Relaxed surfaces of ZnCaF4 (I41/a)

Miller indices refer to the conventional cell with roughly a = 5.3 Å, c = 11.0 Å. A slab's termination, or an adsorbate's site, needn't be the most stable one. Unless it was free, the lattice is the bulk crystal's, which may come from another functional.

A (001) slab (4 Ca, 16 F and 4 Zn atoms), relaxed in r2SCAN:
24
Lattice="5.2567 0 0 0 5.2567 0 0 0 25.2217" pbc="T T F"
F 3.737 2.635 7.561
F 1.519 5.25 7.561
Zn 2.628 3.943 8.357
Ca 0 1.314 8.553
F 1.265 2.994 9.376
F 3.991 4.891 9.376
F 1.226 0.401 10.317
F 4.03 2.227 10.317
Ca 0 3.943 11.216
Zn 2.628 1.314 11.26
F 1.684 2.701 12.194
F 3.572 5.184 12.194
F 4.313 2.701 13.028
F 0.944 5.184 13.028
Zn 0 1.314 13.962
Ca 2.628 3.943 14.006
F 3.855 0.401 14.905
F 1.402 2.227 14.905
F 3.894 2.994 15.846
F 1.363 4.891 15.846
Ca 2.628 1.314 16.669
Zn 0 3.943 16.865
F 1.109 2.635 17.661
F 4.148 5.25 17.661

A (112) slab (8 Ca, 32 F and 8 Zn atoms), relaxed in r2SCAN:
48
Lattice="6.6331 0 0 0 7.4341 0 0 0 26.6113" pbc="T T F"
F 4.638 7.133 7.471
F 4.61 2.695 7.92
F 1.813 1.236 8.236
F 1.888 4.429 8.24
Ca 6.006 1.006 8.582
Ca 2.903 6.573 8.635
Zn 2.885 2.795 8.66
F 0.502 6.477 8.865
Zn 6.477 4.73 9.1
F 4.586 5.084 9.474
F 0.09 2.929 9.605
F 4.104 0.748 9.906
F 2.766 3.123 10.594
F 2.508 6.189 10.897
F 0.021 0.689 11.04
F 6.545 4.923 11.318
Ca 4.112 4.668 11.709
Zn 4.198 0.938 11.81
Ca 0.823 2.754 11.778
Zn 0.868 6.578 11.795
F 5.102 2.612 12.149
F 2.38 1.163 12.534
F 4.738 6.696 12.584
F 2.14 4.377 12.921
F 0.711 6.774 13.691
F 4.746 4.455 14.028
F 0.471 2.554 14.077
F 4.383 1.105 14.462
Ca 2.028 0.963 14.833
Zn 5.286 2.779 14.802
Zn 1.984 4.573 14.816
Ca 5.372 6.483 14.902
F 2.94 6.228 15.294
F 2.831 3.029 15.571
F 0.343 4.963 15.714
F 0.085 0.594 16.017
F 5.38 2.969 16.705
F 2.762 0.789 17.006
F 4.898 6.068 17.137
Zn 3.007 6.421 17.511
F 2.349 4.674 17.747
Zn 6.599 0.922 17.951
Ca 3.479 2.711 18.029
Ca 6.581 4.578 17.976
F 1.038 2.481 18.375
F 0.964 6.722 18.371
F 4.875 1.022 18.691
F 4.846 4.018 19.14

A (123) slab (12 Ca, 48 F and 12 Zn atoms), relaxed in r2SCAN:
72
Lattice="6.6331 0 0 -2.083 11.5684 0 0 0 27.7831" pbc="T T F"
F 0.074 5.345 7.699
F 4.14 3.638 8.03
F 0.479 2.246 8.126
Zn 5.018 5.316 8.539
Ca 1.683 4.016 8.609
F 3.07 5.823 8.842
Ca 5.233 2.045 9.225
F 4.152 0.002 9.392
F -1.747 9.762 9.527
F 2.771 2.247 9.759
F 5.189 6.762 9.854
F -0.442 4.085 9.96
Zn 2.079 0.554 10.188
F 2.077 8.596 10.213
Zn 3.2 10.198 10.241
F 0.161 0.783 10.468
Ca -0.237 8.454 10.691
F 2.139 4.439 11.004
Ca 3.109 6.664 10.992
F 0.324 10.56 11.169
F 0.768 6.55 11.446
F 4.764 2.3 11.502
Zn -0.089 4.859 11.738
F 4.409 8.43 11.881
Zn 3.065 3.048 11.984
F 3.011 10.84 12.084
F 4.648 5.234 12.154
F 2.132 1.315 12.289
Ca 6.358 1.142 12.737
F 0.333 3.341 12.849
F 0.344 8.73 13.008
F 2.743 6.889 13.318
Ca 1.024 10.921 13.346
Zn 4.271 9.154 13.658
F -1.342 10.821 13.738
F 2.954 3.791 13.762
F 4.447 1.124 14.021
F 0.028 5.663 14.045
Zn 1.047 7.33 14.125
Ca 4.295 5.563 14.437
F 2.575 9.595 14.465
F 4.974 7.754 14.775
F 0.435 1.575 14.934
Ca 1.043 3.773 15.046
F 5.269 3.601 15.494
F 0.67 11.25 15.629
F 2.307 5.644 15.699
Zn 4.336 1.868 15.799
F 0.909 8.054 15.903
Zn 0.857 0.056 16.045
F 2.638 2.615 16.281
F 4.55 9.934 16.337
F 4.994 5.924 16.614
F 5.262 0.477 16.779
Ca 2.21 9.82 16.791
Ca -1.077 8.03 17.092
F 0.607 4.133 17.315
Zn 2.119 6.286 17.543
Zn 5.322 4.361 17.595
F 3.241 7.888 17.57
F 1.21 0.831 17.824
F 0.129 9.723 17.929
F 4.63 2.668 18.024
F 0.432 6.722 18.256
F 3.249 4.914 18.391
Ca 2.168 2.871 18.559
F 2.248 10.661 18.941
Ca 5.719 0.899 19.174
Zn 0.301 11.168 19.244
F 0.29 2.669 19.658
F 3.261 1.277 19.753
F -1.389 11.14 20.084

A (101) slab (6 Ca, 24 F and 6 Zn atoms), relaxed in r2SCAN:
36
Lattice="5.2567 0 0 -2.6284 6.0901 0 0 0 28.9157" pbc="T T F"
F -0.582 2.647 7.665
Zn 3.685 1.248 8.447
F -0.271 5.802 8.518
F 2.202 5.78 8.719
Ca 0.762 3.887 9.042
F 2.097 2.132 9.138
F -0.497 2.093 10.227
Ca 1.039 0.304 10.311
F 2.397 4.199 10.861
F -0.195 4.673 11.066
Zn 3.643 2.906 11.66
F 2.402 1.397 11.827
F -0.102 0.266 12.333
Zn 1.201 4.936 12.506
F -0.364 2.905 13.143
F 2.297 3.58 13.457
F -0.099 5.533 13.811
Ca 1.264 1.399 13.851
Ca -1.264 3.976 15.065
F -2.529 5.931 15.105
F 2.96 1.794 15.459
F 0.364 2.469 15.772
Zn 4.056 0.438 16.41
F 0.102 5.108 16.583
F 2.854 3.978 17.089
Zn 1.614 2.468 17.256
F 0.195 0.701 17.85
F 2.859 1.175 18.055
Ca -1.039 5.07 18.604
F 0.497 3.281 18.688
F 3.16 3.242 19.778
Ca 4.494 1.487 19.874
F 0.426 5.684 20.197
F -2.357 5.663 20.398
Zn 1.572 4.126 20.469
F 0.582 2.727 21.251
